Relaxed structures from a DFT study of interstitial H in amorphous InGaZnO4 (cooled at 3 K/ps)

They can include metastable forms and reference structures, such as a clean host or a free molecule. Learned potentials proposed many of the starting structures, and made any amorphous part.

A periodic cell (24 Ga, 1 H, 24 In, 96 O and 24 Zn atoms, charge -1), relaxed in r2SCAN:
169
Lattice="12.8775 0 0 0 12.8775 0 0 0 12.8775" pbc="T T T"
O 5.267 4.399 0.356
O 5.467 1.494 0.458
O 10.651 10.619 0.461
O 9.965 0.95 0.598
O 11.461 7.13 0.847
O 8.524 8.637 0.756
O 1.23 10.171 0.755
Zn 11.758 0.774 0.942
O 9.13 5.634 0.883
Zn 9.221 12.043 0.914
In 3.259 4.777 1.047
Ga 7.813 6.898 0.988
O 5.815 8.637 1.05
In 3.493 11.189 1.148
Zn 10.445 8.759 1.161
O 10.72 3.652 1.268
Zn 12.392 10.839 1.275
In 2.208 8.259 1.441
O 0.639 1.372 1.491
O 5.595 11.594 1.537
Ga 10.821 5.526 1.61
O 3.61 6.719 1.625
Ga 6.118 0.484 1.839
In 8.989 2.466 1.829
In 7.084 10.092 1.789
O 1.412 4.295 1.891
Zn 6.115 4.673 2.16
O 7.856 0.703 2.305
O 6.757 6.476 2.451
O 8.751 11.032 2.545
O 3.563 9.406 2.643
O 11.846 12.311 2.577
Ga 0.901 2.742 2.707
O 7.303 3.379 2.739
O 0.898 7.519 2.79
In 5.058 7.76 2.813
O 11.587 9.466 2.762
O 2.588 12.046 2.771
Zn 0.852 12.715 2.931
Zn 0.604 5.644 3.048
H 9.551 7.441 3.029
O 4.266 4.262 3.064
O 5.21 1.091 3.348
O 11.549 5.492 3.286
Ga 4.18 2.529 3.637
O 2.371 2.14 3.745
In 10.542 10.977 3.722
Ga 12.851 8.669 3.806
O 6.691 9.044 3.799
O 9.835 2.599 3.885
Zn 8.138 12.581 3.89
O 12.464 2.776 3.996
Zn 11.231 1.189 4.248
In 8.542 7.995 4.282
In 2.949 10.722 4.289
Ga 10.871 4.15 4.37
Zn 3.496 5.341 4.622
O 1.056 9.954 4.634
In 7.877 3.341 4.675
O 1.61 5.517 4.711
O 6.558 11.788 4.652
O 9.882 12.681 4.749
O 0.664 0.196 4.843
O 4.687 6.947 4.752
O 9.215 4.911 4.964
O 9.424 9.751 5.047
Ga 6.188 10.127 5.248
Ga 2.228 1.135 5.331
In 5.603 0.539 5.473
O 4.383 2.292 5.527
O 12.47 7.925 5.476
O 3.433 12.587 5.536
O 6.313 4.541 5.642
O 4.36 9.959 5.642
O 7.568 1.511 5.659
Ga 6.037 6.348 5.926
Ga 0.96 6.727 5.864
O 11.728 4.34 6.035
O 7.74 7.148 5.998
Zn 12.808 2.79 6.074
O 11.826 10.737 6.291
O 11.354 1.363 6.383
Zn 3.893 8.199 6.391
Ga 0.503 9.488 6.445
Ga 5.03 3.608 6.639
O 3.756 4.896 6.593
O 2.011 8.103 6.619
In 9.322 0.919 6.673
Zn 8.843 5.51 6.683
Ga 10.037 10.351 6.664
In 12.694 12.655 6.704
O 1.434 1.906 6.82
O 6.906 9.926 6.941
O 1.451 11.083 7.24
O 5.369 7.35 7.339
O 0.637 5.877 7.494
In 3.448 11.802 7.508
O 9.442 11.893 7.544
O 5.574 12.663 7.493
Ga 11.799 5.176 7.656
Zn 7.772 8.34 7.66
O 9.609 9.042 7.85
Zn 2.483 5.083 7.99
O 10.227 6.071 7.975
O 5.784 2.772 8.059
O 9.047 2.493 8.171
O 7.664 5.032 8.199
Ga 6.206 11.036 8.229
O 0.028 8.901 8.316
Zn 1.255 7.45 8.721
O 0.152 0.214 8.801
O 3.236 0.518 8.836
O 4.5 10.466 8.774
Zn 1.699 1.675 8.885
Ga 7.411 3.316 8.866
O 11.938 3.817 8.916
O 3.047 6.665 9.111
In 0.497 10.944 9.127
In 5.25 1.099 9.276
O 2.257 3.664 9.301
In 5.22 6.786 9.298
Ga 10.242 3.261 9.358
Ga 8.911 6.102 9.398
O 7.486 7.423 9.381
In 10.98 8.796 9.396
Ga 9.273 11.435 9.372
O 7.407 11.64 9.433
O 11.375 10.929 9.495
O 5.199 4.851 10.179
O 7.057 2.1 10.295
O 9.117 4.477 10.271
O 0.589 6.302 10.257
O 9.903 12.795 10.439
In 11.857 0.769 10.491
Ga 3.643 3.896 10.546
O 10.059 7.24 10.548
O 1.883 10.477 10.507
O 9.379 9.961 10.583
Zn 3.794 10.939 10.574
In 0.47 4.144 10.658
O 0.734 2.025 10.907
O 10.527 2.374 10.943
O 5.067 12.467 10.878
O 4.341 2.266 10.983
Zn 2.549 6.648 11.078
O 4.542 7.299 11.312
In 8.188 8.42 11.268
O 12.281 9.065 11.305
O 6.43 9.577 11.272
Zn 6.762 11.459 11.298
Zn 11.025 10.847 11.501
In 8.689 1.18 11.581
In 12.109 6.95 11.755
O 2.593 4.732 11.862
O 11.834 4.882 11.901
Zn 5.662 5.745 11.932
Ga 1.159 9.508 11.877
Ga 4.341 0.781 12.106
O 7.261 6.712 12.114
Zn 6.268 2.922 12.223
In 9.871 4.157 12.239
Ga 5.118 8.779 12.248
O 12.483 12.562 12.192
O 3.725 9.969 12.339
Zn 1.238 0.846 12.442
O 1.604 7.763 12.367
O 7.79 12.406 12.524
O 8.16 2.929 12.712
O 2.886 12.846 12.76

A periodic cell (24 Ga, 1 H, 24 In, 96 O and 24 Zn atoms, charge -1), relaxed in HSE06:
169
Lattice="12.8775 0 0 0 12.8775 0 0 0 12.8775" pbc="T T T"
O 5.263 4.409 0.356
O 5.468 1.482 0.46
O 10.65 10.611 0.459
O 9.962 0.952 0.603
O 1.226 10.16 0.749
O 11.444 7.112 0.822
O 8.514 8.636 0.778
Zn 11.758 0.746 0.941
O 9.122 5.63 0.873
Zn 9.209 12.045 0.894
Ga 7.816 6.899 0.985
In 3.264 4.784 1.06
O 5.796 8.65 1.052
In 3.502 11.192 1.145
Zn 10.439 8.748 1.157
O 10.701 3.654 1.254
Zn 12.388 10.811 1.28
In 2.201 8.258 1.448
O 0.638 1.379 1.501
O 5.598 11.589 1.548
Ga 10.806 5.519 1.603
O 3.589 6.714 1.656
Ga 6.113 0.479 1.845
In 8.987 2.462 1.821
In 7.074 10.08 1.793
O 1.433 4.294 1.915
Zn 6.114 4.664 2.165
O 7.845 0.714 2.307
O 6.732 6.478 2.42
O 8.729 11.041 2.53
O 3.557 9.399 2.632
O 11.859 12.289 2.563
Ga 0.91 2.743 2.713
O 7.326 3.391 2.741
O 0.866 7.54 2.773
In 5.054 7.756 2.804
O 11.571 9.462 2.778
O 2.583 12.019 2.767
Zn 0.859 12.731 2.932
O 4.265 4.243 3.069
Zn 0.603 5.661 3.05
H 9.523 7.399 3.068
O 11.544 5.472 3.27
O 5.211 1.088 3.353
Ga 4.178 2.518 3.65
In 10.516 10.988 3.677
O 2.374 2.126 3.759
Ga 12.845 8.68 3.819
O 6.701 9.052 3.798
O 9.845 2.598 3.866
Zn 8.134 12.595 3.89
O 12.473 2.768 3.997
Zn 11.223 1.191 4.257
In 8.547 8.036 4.301
In 2.945 10.708 4.279
Ga 10.874 4.144 4.369
Zn 3.502 5.342 4.625
O 1.064 9.95 4.647
In 7.887 3.333 4.669
O 1.62 5.564 4.707
O 4.705 6.946 4.745
O 6.566 11.798 4.677
O 9.886 12.667 4.74
O 0.658 0.183 4.85
O 9.223 4.874 4.986
O 9.453 9.768 5.043
Ga 6.18 10.133 5.24
Ga 2.217 1.114 5.332
In 5.61 0.543 5.478
O 4.413 2.292 5.528
O 12.479 7.936 5.485
O 3.432 12.583 5.544
O 4.359 9.942 5.599
O 7.588 1.512 5.658
O 6.33 4.547 5.652
Ga 6.046 6.353 5.922
Ga 0.965 6.744 5.879
O 11.743 4.338 6.028
O 7.744 7.156 5.996
Zn 12.803 2.773 6.063
O 11.853 10.745 6.343
O 11.35 1.344 6.38
Zn 3.898 8.201 6.385
Ga 0.516 9.494 6.459
Ga 5.046 3.612 6.637
O 3.752 4.873 6.591
O 2.014 8.112 6.631
In 9.327 0.913 6.676
Zn 8.843 5.516 6.683
Ga 10.063 10.368 6.66
In 12.702 12.66 6.715
O 1.424 1.879 6.819
O 6.874 9.92 6.94
O 5.357 7.321 7.345
O 1.46 11.093 7.263
O 0.635 5.88 7.496
In 3.434 11.845 7.521
O 9.451 11.899 7.545
O 5.568 12.684 7.494
Ga 11.8 5.172 7.645
Zn 7.783 8.354 7.659
O 9.62 9.057 7.837
Zn 2.491 5.085 7.999
O 10.235 6.068 7.969
O 5.791 2.776 8.058
O 9.064 2.48 8.172
O 7.689 5.011 8.21
Ga 6.191 11.052 8.214
O 0.028 8.9 8.327
Zn 1.239 7.437 8.738
O 0.138 0.203 8.81
O 3.244 0.549 8.84
O 4.483 10.502 8.759
Zn 1.688 1.681 8.899
Ga 7.426 3.294 8.85
O 11.934 3.822 8.91
O 3.039 6.667 9.123
In 0.488 10.937 9.127
In 5.25 1.119 9.278
O 2.255 3.677 9.323
In 5.2 6.782 9.298
Ga 10.246 3.262 9.359
Ga 8.918 6.093 9.39
O 7.497 7.414 9.37
In 10.975 8.802 9.383
Ga 9.27 11.434 9.37
O 7.407 11.624 9.411
O 11.378 10.916 9.509
O 5.181 4.869 10.187
O 7.069 2.09 10.278
O 9.143 4.482 10.276
O 0.586 6.294 10.283
O 9.907 12.783 10.443
In 11.855 0.762 10.496
O 10.069 7.247 10.527
O 1.858 10.488 10.518
Ga 3.64 3.902 10.565
In 0.456 4.143 10.65
O 9.371 9.947 10.566
Zn 3.775 10.956 10.566
O 0.724 2.033 10.899
O 10.525 2.357 10.929
O 5.062 12.485 10.862
O 4.356 2.278 10.991
Zn 2.551 6.638 11.092
In 8.177 8.414 11.244
O 4.558 7.321 11.299
O 12.278 9.038 11.306
O 6.447 9.584 11.286
Zn 6.755 11.471 11.274
Zn 11.008 10.822 11.498
In 8.696 1.177 11.574
In 12.059 6.931 11.728
O 2.607 4.733 11.886
O 11.819 4.868 11.88
Zn 5.661 5.762 11.935
Ga 1.146 9.498 11.877
Ga 4.347 0.786 12.101
O 7.265 6.73 12.111
Zn 6.268 2.917 12.239
In 9.868 4.142 12.237
Ga 5.122 8.798 12.243
O 12.486 12.581 12.191
O 3.753 10.008 12.33
Zn 1.239 0.853 12.448
O 1.652 7.785 12.371
O 7.793 12.412 12.497
O 8.165 2.917 12.7
O 2.897 12.863 12.77

A periodic cell (24 Ga, 24 In, 96 O and 24 Zn atoms), relaxed in r2SCAN:
168
Lattice="12.8775 0 0 0 12.8775 0 0 0 12.8775" pbc="T T T"
O 5.375 1.612 0.433
O 5.316 4.482 0.351
O 10.589 10.486 0.476
O 9.95 0.879 0.551
O 1.178 10.238 0.73
O 11.52 7.049 0.788
O 9.214 5.381 0.892
Zn 9.198 11.972 0.856
In 3.284 4.829 1.036
Zn 12.33 11.272 0.992
Zn 11.61 1.541 1.05
O 6.036 8.793 1.143
In 3.313 11.256 1.101
O 10.802 3.394 1.158
Ga 8.027 6.746 1.232
Zn 10.687 8.696 1.346
Ga 11.001 5.348 1.414
In 2.208 8.324 1.433
O 0.575 1.437 1.49
O 3.66 6.8 1.544
O 5.362 11.795 1.528
Ga 6.003 0.639 1.828
In 8.88 2.416 1.765
O 1.436 4.32 1.884
Zn 6.069 4.656 2.19
O 9.002 8.028 2.153
In 6.738 10.442 2.204
O 7.756 0.686 2.272
O 8.657 11.043 2.504
O 6.764 6.425 2.566
O 3.591 9.461 2.635
O 11.718 12.426 2.612
Ga 0.937 2.779 2.734
O 7.26 3.347 2.717
O 0.943 7.554 2.811
In 5.079 7.773 2.78
O 11.67 9.508 2.841
O 2.46 12.074 2.771
Zn 0.629 5.688 3.041
Zn 0.717 12.699 2.972
O 4.23 4.31 3.069
O 11.587 5.369 3.142
O 5.175 1.185 3.381
In 10.46 10.961 3.617
Ga 4.132 2.6 3.697
O 2.347 2.156 3.784
O 9.806 2.539 3.8
Ga 0.038 8.709 3.858
O 6.544 9.07 3.903
Zn 8.091 12.722 3.93
O 12.433 2.725 3.958
In 8.431 8.035 4.114
Zn 11.188 1.094 4.166
Ga 10.888 4.081 4.281
In 2.95 10.772 4.278
O 6.448 11.745 4.5
In 7.88 3.322 4.642
Zn 3.487 5.381 4.648
O 1.603 5.494 4.713
O 4.676 6.969 4.745
O 1.131 9.931 4.725
O 9.234 4.908 4.811
O 9.818 12.603 4.765
O 0.673 0.168 4.894
O 9.445 9.648 4.962
Ga 6.103 10.164 5.348
In 5.554 0.533 5.449
Ga 2.212 1.138 5.369
O 12.511 7.899 5.497
O 3.433 12.599 5.534
O 7.57 1.43 5.554
O 4.337 2.305 5.57
O 6.295 4.517 5.577
O 4.286 10.008 5.743
Ga 6.049 6.329 5.874
Ga 0.986 6.702 5.887
O 7.762 7.122 5.869
Zn 12.757 2.718 6.038
O 11.686 4.286 5.989
O 11.336 1.293 6.334
O 11.823 10.659 6.326
Zn 3.909 8.176 6.391
Zn 8.934 5.534 6.537
Ga 0.531 9.452 6.499
In 9.313 0.84 6.645
Ga 5.031 3.624 6.639
O 3.781 4.939 6.625
Ga 10.022 10.271 6.597
O 2.043 8.039 6.693
In 12.655 12.581 6.716
O 1.43 1.962 6.828
O 6.92 9.943 6.964
O 5.438 7.345 7.325
O 1.446 11.059 7.288
O 0.658 5.812 7.496
In 3.455 11.747 7.499
O 9.42 11.812 7.5
O 5.596 12.639 7.459
Ga 11.823 5.115 7.609
Zn 7.725 8.273 7.569
O 9.56 8.975 7.797
O 10.277 6.072 7.875
O 5.804 2.779 8.036
Zn 2.472 5.016 8.004
O 7.755 4.974 8.05
O 9.059 2.407 8.115
O 0.056 8.847 8.342
Ga 6.221 11.042 8.268
Zn 1.28 7.392 8.741
O 0.138 0.201 8.814
O 3.248 0.512 8.785
Zn 1.699 1.654 8.843
Ga 7.453 3.289 8.807
O 4.527 10.455 8.8
O 11.935 3.796 8.914
In 5.249 1.096 9.244
O 3.067 6.606 9.182
In 0.492 10.932 9.172
Ga 10.259 3.165 9.29
O 2.266 3.631 9.347
Ga 8.955 6.021 9.261
In 5.203 6.778 9.3
O 7.472 7.306 9.32
In 10.988 8.739 9.294
Ga 9.297 11.391 9.333
O 11.347 10.869 9.43
O 7.434 11.65 9.446
O 7.075 2.069 10.232
O 9.102 4.405 10.17
O 5.279 4.881 10.258
O 0.584 6.241 10.271
O 10.057 7.174 10.448
In 11.841 0.683 10.531
O 9.377 9.891 10.536
O 1.907 10.415 10.506
O 9.904 12.709 10.466
Ga 3.682 3.939 10.558
Zn 3.814 10.89 10.6
In 0.464 4.113 10.687
O 4.377 2.291 10.942
O 10.494 2.311 10.902
O 5.053 12.474 10.873
O 0.638 2.009 10.981
In 8.152 8.349 11.046
Zn 2.602 6.673 11.14
O 6.46 9.558 11.231
O 12.257 9.038 11.263
Zn 6.744 11.447 11.295
O 4.655 7.343 11.372
In 8.64 1.117 11.534
Zn 10.975 10.715 11.485
In 12.081 6.932 11.687
O 2.616 4.75 11.874
Ga 1.105 9.515 11.88
O 11.795 4.853 11.983
Zn 5.811 5.865 12.005
Ga 4.311 0.804 12.074
Zn 6.22 2.965 12.13
In 9.829 4.059 12.139
O 12.535 12.353 12.126
O 7.416 6.913 12.37
O 1.611 7.789 12.368
Ga 5.227 8.829 12.361
O 3.793 9.973 12.389
Zn 1.135 0.822 12.498
O 7.73 12.405 12.534
O 2.831 0.021 12.709
O 8.114 2.894 12.654

A periodic cell (24 Ga, 1 H, 24 In, 96 O and 24 Zn atoms, charge +1), relaxed in r2SCAN:
169
Lattice="12.8775 0 0 0 12.8775 0 0 0 12.8775" pbc="T T T"
H 9.721 10.272 0.243
O 5.303 4.425 0.373
O 10.526 10.82 0.357
O 5.388 1.494 0.472
O 8.526 8.962 0.628
O 10.008 1.216 0.655
O 11.179 7.129 0.671
O 1.21 10.128 0.705
Zn 11.74 0.618 0.913
In 3.285 4.769 1.029
O 5.976 8.544 1.1
In 3.428 11.185 1.11
Zn 9.053 12.407 1.075
O 9.712 4.464 1.246
Ga 7.625 7.301 1.219
Zn 12.369 10.68 1.295
In 2.218 8.237 1.408
Zn 10.304 8.654 1.441
O 0.608 1.327 1.465
O 5.549 11.601 1.493
O 3.602 6.708 1.673
In 8.79 2.582 1.783
O 1.434 4.233 1.841
Ga 6.025 0.495 1.85
Ga 10.534 5.929 1.893
In 7.06 10.227 1.876
Zn 6.062 4.707 2.202
O 7.794 0.71 2.263
O 9.229 7.221 2.497
O 11.865 12.173 2.484
O 6.68 6.476 2.6
O 0.749 7.499 2.597
O 3.571 9.396 2.615
O 8.788 11.12 2.551
Ga 0.919 2.694 2.682
O 11.555 9.431 2.742
O 7.131 3.321 2.809
O 2.559 12.015 2.752
In 4.998 7.776 2.897
Zn 0.823 12.693 2.929
Zn 0.653 5.613 2.955
O 4.231 4.255 3.072
O 11.612 5.454 3.259
O 5.152 1.049 3.364
Ga 4.164 2.523 3.635
O 2.362 2.099 3.731
O 9.81 2.668 3.771
Ga 12.862 8.613 3.776
O 6.71 9.05 3.785
In 10.543 10.972 3.752
Zn 8.123 12.717 3.95
O 12.448 2.758 3.952
Zn 11.178 1.259 4.261
In 8.469 7.848 4.298
In 2.953 10.715 4.281
Ga 10.885 4.161 4.352
Zn 3.508 5.338 4.618
O 1.632 5.559 4.632
O 1.074 9.887 4.586
O 6.555 11.775 4.595
In 7.882 3.362 4.692
O 9.91 12.703 4.715
O 0.651 0.174 4.838
O 4.673 6.959 4.83
O 9.22 4.981 4.893
O 9.476 9.574 4.969
Ga 6.206 10.126 5.248
Ga 2.22 1.111 5.326
O 12.492 7.875 5.443
In 5.579 0.51 5.463
O 4.363 2.268 5.52
O 3.425 12.561 5.529
O 7.613 1.443 5.561
O 4.374 9.947 5.629
O 6.311 4.51 5.653
Ga 0.997 6.699 5.853
O 11.713 4.298 6.025
Ga 5.999 6.299 6.002
O 7.717 7.091 6.042
Zn 12.809 2.758 6.076
O 11.796 10.668 6.187
O 11.348 1.338 6.387
Zn 3.918 8.206 6.442
Ga 0.515 9.44 6.414
Ga 5.003 3.579 6.625
O 3.787 4.924 6.598
O 2.03 8.075 6.632
Ga 10.023 10.221 6.62
In 9.322 0.856 6.694
Zn 8.878 5.482 6.662
In 12.65 12.584 6.667
O 1.472 1.942 6.797
O 6.937 9.899 6.925
O 1.451 11.04 7.181
O 5.406 7.359 7.412
O 0.684 5.83 7.472
In 3.46 11.762 7.493
O 9.431 11.794 7.475
O 5.6 12.624 7.468
Ga 11.844 5.149 7.641
Zn 7.724 8.292 7.703
O 10.263 6.032 7.945
O 9.59 8.968 7.855
O 5.77 2.751 8.031
Zn 2.518 5.059 8.007
O 9.056 2.495 8.087
O 7.687 5.019 8.168
Ga 6.224 11.001 8.218
O 0.048 8.861 8.293
O 0.199 0.182 8.74
Zn 1.278 7.411 8.721
O 3.268 0.474 8.829
Zn 1.749 1.656 8.825
Ga 7.403 3.298 8.803
O 4.519 10.428 8.759
O 11.977 3.777 8.891
In 0.559 10.913 9.091
O 3.082 6.637 9.176
In 5.286 1.053 9.252
Ga 10.263 3.24 9.266
O 2.336 3.634 9.31
Ga 9.294 11.378 9.325
Ga 8.956 6.079 9.36
In 5.254 6.748 9.358
In 11.015 8.777 9.375
O 11.422 10.91 9.392
O 7.431 11.579 9.428
O 7.517 7.366 9.466
O 7.097 2.017 10.165
O 9.162 4.453 10.218
O 5.322 4.822 10.248
O 0.566 6.255 10.236
O 9.932 12.794 10.326
In 11.89 0.769 10.398
O 10.113 7.194 10.516
O 1.922 10.409 10.486
Ga 3.728 3.889 10.553
In 0.532 4.103 10.646
O 9.456 9.943 10.579
Zn 3.826 10.89 10.572
O 0.748 1.984 10.878
O 10.528 2.349 10.874
O 5.098 12.416 10.878
O 4.431 2.251 10.982
Zn 2.6 6.603 11.104
In 8.284 8.376 11.296
O 12.265 9.051 11.312
O 6.503 9.52 11.302
Zn 6.809 11.413 11.302
In 8.672 1.181 11.434
O 4.706 7.219 11.41
Zn 11.145 10.93 11.392
In 12.073 6.872 11.711
O 2.631 4.7 11.848
Ga 1.149 9.443 11.831
O 11.906 4.763 11.964
Zn 5.937 5.733 11.985
Ga 4.336 0.738 12.073
In 9.947 4.072 12.125
O 12.434 12.519 12.121
Zn 6.206 2.902 12.22
O 1.624 7.716 12.338
Ga 5.188 8.761 12.293
Zn 1.215 0.831 12.429
O 7.626 6.579 12.404
O 3.777 9.909 12.367
O 7.828 12.459 12.467
O 8.113 2.914 12.588
O 2.86 12.8 12.686

A periodic cell (24 Ga, 1 H, 24 In, 96 O and 24 Zn atoms, charge +1), relaxed in HSE06:
169
Lattice="12.8775 0 0 0 12.8775 0 0 0 12.8775" pbc="T T T"
H 9.717 10.262 0.3
O 5.298 4.476 0.416
O 10.527 10.805 0.367
O 5.331 1.481 0.526
O 8.532 8.96 0.65
O 10.014 1.238 0.674
O 11.168 7.084 0.664
O 1.206 10.124 0.702
Zn 11.739 0.617 0.922
Zn 9.015 12.449 1.048
In 3.277 4.79 1.055
O 5.968 8.556 1.095
In 3.423 11.19 1.1
O 9.68 4.452 1.203
Ga 7.619 7.317 1.217
Zn 12.367 10.681 1.292
In 2.204 8.239 1.425
Zn 10.32 8.613 1.44
O 0.612 1.337 1.472
O 5.542 11.595 1.517
O 3.581 6.712 1.714
In 8.787 2.581 1.775
Ga 6 0.482 1.883
O 1.442 4.242 1.869
Ga 10.505 5.896 1.885
In 7.052 10.225 1.858
O 7.77 0.729 2.258
Zn 6.05 4.736 2.26
O 9.227 7.206 2.513
O 8.756 11.149 2.519
O 11.873 12.177 2.489
O 6.67 6.512 2.598
O 0.726 7.523 2.602
O 3.563 9.396 2.603
Ga 0.925 2.699 2.687
O 11.546 9.437 2.745
O 2.562 11.998 2.746
O 7.155 3.35 2.804
In 4.991 7.795 2.892
Zn 0.836 12.71 2.937
Zn 0.632 5.634 2.965
O 4.224 4.247 3.09
O 11.591 5.405 3.231
O 5.163 1.064 3.397
O 2.36 2.088 3.74
Ga 4.153 2.521 3.654
O 9.813 2.648 3.75
In 10.502 10.985 3.686
Ga 12.858 8.637 3.792
O 6.725 9.077 3.772
Zn 8.108 12.734 3.944
O 12.453 2.737 3.951
Zn 11.169 1.24 4.245
In 8.474 7.904 4.287
In 2.955 10.714 4.275
Ga 10.888 4.131 4.355
Zn 3.496 5.355 4.624
O 1.625 5.601 4.632
O 1.088 9.89 4.602
O 6.556 11.795 4.624
In 7.885 3.347 4.686
O 9.898 12.682 4.703
O 4.691 6.961 4.818
O 0.675 0.156 4.85
O 9.229 4.918 4.915
O 9.509 9.597 4.959
Ga 6.199 10.139 5.238
Ga 2.229 1.101 5.335
In 5.581 0.519 5.483
O 4.359 2.266 5.531
O 12.499 7.893 5.452
O 3.433 12.554 5.546
O 7.625 1.448 5.57
O 6.311 4.515 5.646
O 4.379 9.924 5.576
Ga 0.997 6.718 5.869
O 11.737 4.292 6.015
Ga 6.021 6.309 5.98
O 7.735 7.101 6.01
Zn 12.806 2.729 6.057
O 11.837 10.673 6.249
O 11.356 1.305 6.36
Zn 3.926 8.203 6.426
Ga 0.536 9.446 6.432
Ga 4.995 3.596 6.613
O 3.76 4.912 6.593
O 2.034 8.084 6.637
Ga 10.063 10.239 6.611
In 9.339 0.843 6.676
Zn 8.896 5.496 6.654
In 12.676 12.585 6.674
O 1.465 1.913 6.805
O 6.907 9.889 6.92
O 1.469 11.048 7.214
O 5.402 7.326 7.406
O 0.682 5.84 7.479
In 3.448 11.809 7.52
O 9.448 11.8 7.473
O 5.597 12.64 7.475
Ga 11.85 5.141 7.627
Zn 7.749 8.303 7.693
O 9.611 8.986 7.838
O 10.278 6.029 7.941
O 9.107 2.504 8.03
O 5.762 2.77 8.014
Zn 2.519 5.059 8.025
O 7.72 4.995 8.16
Ga 6.21 11.008 8.203
O 0.052 8.856 8.31
Ga 7.434 3.258 8.722
Zn 1.265 7.4 8.744
O 4.502 10.462 8.749
O 0.182 0.166 8.752
O 3.285 0.514 8.846
Zn 1.738 1.659 8.843
O 11.985 3.782 8.885
In 0.547 10.899 9.096
In 5.303 1.076 9.248
Ga 10.274 3.243 9.248
O 3.073 6.639 9.186
O 2.345 3.641 9.344
Ga 9.297 11.36 9.314
Ga 8.961 6.061 9.35
In 5.236 6.75 9.35
O 7.532 7.356 9.447
In 11.014 8.776 9.371
O 11.424 10.89 9.413
O 7.439 11.541 9.404
O 7.164 1.933 10.019
O 9.196 4.449 10.215
O 5.305 4.854 10.256
O 0.572 6.239 10.279
In 11.884 0.748 10.408
O 9.939 12.746 10.356
O 10.117 7.19 10.497
O 1.892 10.423 10.504
Ga 3.742 3.891 10.577
In 0.526 4.095 10.643
O 9.449 9.915 10.561
Zn 3.804 10.912 10.569
O 10.506 2.313 10.835
O 0.731 1.983 10.872
O 5.1 12.436 10.864
O 4.504 2.28 11.014
Zn 2.6 6.589 11.12
In 8.278 8.363 11.282
O 12.259 9.008 11.32
O 6.529 9.52 11.319
Zn 6.802 11.415 11.271
In 8.634 1.168 11.366
O 4.72 7.249 11.39
Zn 11.098 10.921 11.396
In 12.016 6.839 11.687
Ga 1.133 9.429 11.835
O 2.656 4.694 11.88
O 11.886 4.732 11.94
Zn 5.923 5.755 11.983
Ga 4.346 0.744 12.065
In 9.949 4.011 12.108
O 12.427 12.529 12.132
O 1.687 7.743 12.349
Ga 5.192 8.779 12.285
Zn 1.21 0.826 12.432
Zn 6.172 2.927 12.391
O 7.615 6.604 12.405
O 3.813 9.955 12.356
O 7.808 12.479 12.437
O 8.089 2.871 12.555
O 2.868 12.81 12.674
